Relaxed surfaces of HgGe6In14S28 (P-1)

Miller indices refer to the conventional cell with roughly a = 10.2 Å, b = 11.2 Å, c = 12.7 Å, alpha = 96.0°, beta = 114.3°, gamma = 112.2°. A slab's termination, or an adsorbate's site, needn't be the most stable one. Unless it was free, the lattice is the bulk crystal's, which may come from another functional.

A (010) slab (12 Ge, 2 Hg, 28 In and 56 S atoms), relaxed in r2SCAN with the first 54 atoms held:
98
Lattice="10.0884 0 0 4.8693 11.1107 0 0 0 33.8634" pbc="T T F"
S 8.468 0.603 11.604
In 9.09 3.155 11.829
Ge 4.479 9.509 12.054
In 5.368 4.641 12.2
S 6.074 7.062 12.349
S 4.754 1.613 12.519
S 12.646 8.201 12.764
S 1.237 2.753 12.934
In 12.032 5.174 13.083
Ge 2.832 0.306 13.228
In 8.309 6.659 13.453
S 8.931 9.211 13.679
S 7.652 3.918 13.871
S 4.084 4.768 14.421
S 5.374 9.784 14.517
In 4.893 7.161 14.719
Ge 5.62 2.152 14.789
S 10.516 6.194 14.793
In 11.211 8.756 14.901
S 7.089 0.135 15.211
S 3.69 0.809 15.937
S 7.111 6.765 15.888
In 7.77 9.275 16.043
Ge 8.42 4.484 16.139
S 13.246 7.977 16.439
In 14.276 10.82 16.49
S 10.173 2.159 16.616
S 9.966 8.856 17.247
S 6.811 3.032 17.386
In 5.893 0.109 17.556
Hg 11.6 6.543 17.68
In 2.348 1.866 17.803
S 6.3 10.054 17.974
S 3.145 4.23 18.113
S 13.026 10.927 18.743
In 8.924 2.266 18.869
S 9.954 5.109 18.92
Ge 4.691 8.602 19.221
In 5.341 3.812 19.317
S 4.552 1.166 19.422
S 6 6.321 19.472
S 1.153 1.84 20.149
In 1.9 4.33 20.458
In 8.218 5.925 20.641
S 12.684 6.892 20.567
Ge 7.491 10.934 20.571
S 7.737 3.302 20.843
S 9.027 8.318 20.939
S 5.46 9.168 21.489
S 4.18 3.875 21.681
In 4.802 6.427 21.906
Ge 5.409 1.669 22.131
In 11.168 7.912 22.277
S 11.874 10.333 22.426
S 4.95 6.086 6.489
S 6.315 10.356 7.392
S 10.845 7.253 7.583
S 7.517 0.674 7.891
Hg 4.637 4.238 7.898
In 5.584 7.954 7.867
In 11.738 9.426 8.237
Ge 9.208 6.016 8.708
S 4.13 2.093 8.832
In 9.737 0.384 9.163
In 8.028 9.938 9.181
S 10.27 2.845 9.33
S 7.494 7.518 9.405
S 13.934 8.865 9.461
In 6.268 1.274 10.243
S 10.264 9.942 10.215
In 2.316 2.58 10.549
S 6.938 3.742 10.452
Ge 11.863 7.264 10.642
S 3.191 5.092 10.804
S 6.754 11.102 10.934
S 9.817 5.934 11.326
S 10.543 5.162 22.691
S 3.56 0.22 22.808
S 7.073 6.033 23.075
In 7.804 8.512 23.212
Ge 8.511 3.978 23.318
S 9.967 1.171 23.518
In 14.088 9.8 23.652
S 3.506 7.162 24.03
S 6.264 2.282 24.37
S 9.918 8.21 24.577
S 2.42 3.213 24.664
In 2.054 0.687 24.781
In 10.647 10.612 24.83
S 6.215 9.342 25.003
Ge 11.12 5.03 25.166
In 8.549 1.689 25.483
In 4.478 3.021 25.968
S 9.134 4.012 26.013
S 12.841 10.497 26.1
Ge 4.313 7.136 26.284
S 4.017 0.571 26.473
S 4.932 5.135 27.081
